Relaxed surfaces of Sc3Se4 (Cmmm)

Miller indices refer to the conventional cell with roughly a = 7.8 Å, b = 10.7 Å, c = 3.9 Å. A slab's termination, or an adsorbate's site, needn't be the most stable one. Unless it was free, the lattice is the bulk crystal's, which may come from another functional.

A (201) slab (12 Sc and 16 Se atoms), relaxed in r2SCAN:
28
Lattice="7.6429 0 0 0.1489 7.6415 0 0 0 23.1317" pbc="T T F"
Se 5.714 5.604 7.052
Se 1.969 1.931 7.412
Se 5.741 1.882 7.428
Se 1.993 5.703 7.428
Sc 3.882 3.807 7.668
Sc 7.638 3.849 7.653
Sc 3.997 7.561 7.653
Sc 1.915 1.878 10.2
Sc 5.769 1.88 10.181
Se 7.653 3.855 10.233
Sc 1.992 5.731 10.181
Se 4.003 7.576 10.233
Se 7.79 7.64 10.214
Se 3.857 3.783 10.253
Sc 0.019 0.019 12.932
Se 1.936 1.899 12.917
Se 5.723 1.962 12.899
Se 2.073 5.684 12.899
Se 5.869 5.756 12.879
Sc 3.809 0.017 12.951
Sc 0.091 3.808 12.951
Sc 5.729 1.977 15.479
Sc 2.089 5.689 15.479
Sc 5.844 5.731 15.464
Se 3.836 0.016 15.704
Se 0.09 3.835 15.704
Se 7.757 7.607 15.72
Se 4.012 3.935 16.079

A (010) slab (18 Sc and 24 Se atoms), relaxed in r2SCAN:
42
Lattice="3.8452 0 0 0 15.4871 0 0 0 30.9544" pbc="T T F"
Se 1.923 13.692 7.405
Se 1.923 1.891 7.466
Sc 0 0.046 7.597
Se 0 7.733 9.746
Se 0 11.491 9.966
Sc 1.923 13.494 10.004
Sc 1.923 2.004 10.073
Se 0 4.001 10.068
Se 0 0.006 10.231
Sc 1.923 9.583 10.279
Sc 1.923 5.909 10.361
Se 1.923 13.455 12.697
Se 1.923 2.03 12.783
Se 1.923 9.624 12.808
Sc 0 11.571 12.761
Sc 0 3.907 12.859
Se 1.923 5.849 12.897
Sc 1.923 13.535 15.363
Se 0 15.48 15.373
Sc 1.923 1.936 15.477
Se 0 7.751 15.486
Sc 1.923 9.679 15.477
Se 0 11.608 15.468
Se 0 3.879 15.582
Sc 1.923 5.823 15.591
Se 1.923 9.735 18.146
Se 1.923 13.51 18.057
Sc 0 15.452 18.096
Se 1.923 1.842 18.171
Sc 0 7.788 18.193
Se 1.923 5.904 18.258
Sc 1.923 13.45 20.594
Se 0 3.866 20.724
Sc 1.923 9.776 20.676
Sc 1.923 1.868 20.882
Se 0 15.358 20.887
Sc 1.923 5.865 20.951
Se 0 7.868 20.988
Se 0 11.626 21.208
Sc 0 3.826 23.357
Se 1.923 1.981 23.488
Se 1.923 5.666 23.55

A (111) slab (24 Sc and 32 Se atoms), relaxed in r2SCAN:
56
Lattice="7.6429 0 0 -3.5713 12.7185 0 0 0 28.0136" pbc="T T F"
Se 1.995 6.187 7.217
Sc 2.012 8.765 7.897
Se 0.254 10.639 7.941
Se 5.838 4.276 8.246
Se 4.022 10.397 8.237
Sc 0.083 5.885 9.138
Sc 3.947 5.893 9.141
Sc -1.642 11.996 9.253
Sc 2.118 12.047 9.261
Se 0.004 1.087 9.787
Se 3.814 1.129 9.847
Se -1.782 7.58 9.842
Se 1.978 7.683 10.205
Sc 5.752 2.883 10.554
Sc 4.034 9.304 10.782
Se 0.141 4.593 11.457
Se 3.915 4.668 11.458
Se -1.614 10.93 11.6
Se 2.151 11.009 11.633
Sc 0.022 0.022 12.37
Sc 3.82 0.02 12.392
Sc -1.757 6.37 12.361
Sc 2.046 6.348 12.45
Se 5.743 1.778 13.125
Se 1.939 1.709 13.196
Se 3.976 8.131 13.209
Se 0.147 8.065 13.254
Sc 0.072 3.453 13.962
Sc -1.709 9.809 14.052
Se 2.03 5.131 14.805
Se 5.859 5.197 14.759
Se 4.067 11.552 14.818
Se 0.263 11.484 14.889
Sc 1.912 0.521 15.643
Sc 5.758 0.523 15.621
Sc 3.96 6.914 15.563
Sc 0.121 6.892 15.653
Se -0.023 2.331 16.414
Se 3.855 2.253 16.38
Se 2.091 8.594 16.555
Se -1.778 8.669 16.557
Sc 1.972 3.958 17.232
Sc 0.254 10.379 17.459
Se 4.028 5.578 17.809
Se 0.146 5.682 18.172
Se 2.193 12.133 18.167
Se -1.641 12.174 18.226
Sc 3.888 1.215 18.752
Sc 0.006 1.266 18.76
Sc -1.72 7.376 18.876
Sc 2.059 7.369 18.872
Se 1.984 2.864 19.776
Se 0.168 8.985 19.767
Se 5.752 2.623 20.073
Sc 3.994 4.497 20.117
Se 4.011 7.075 20.797
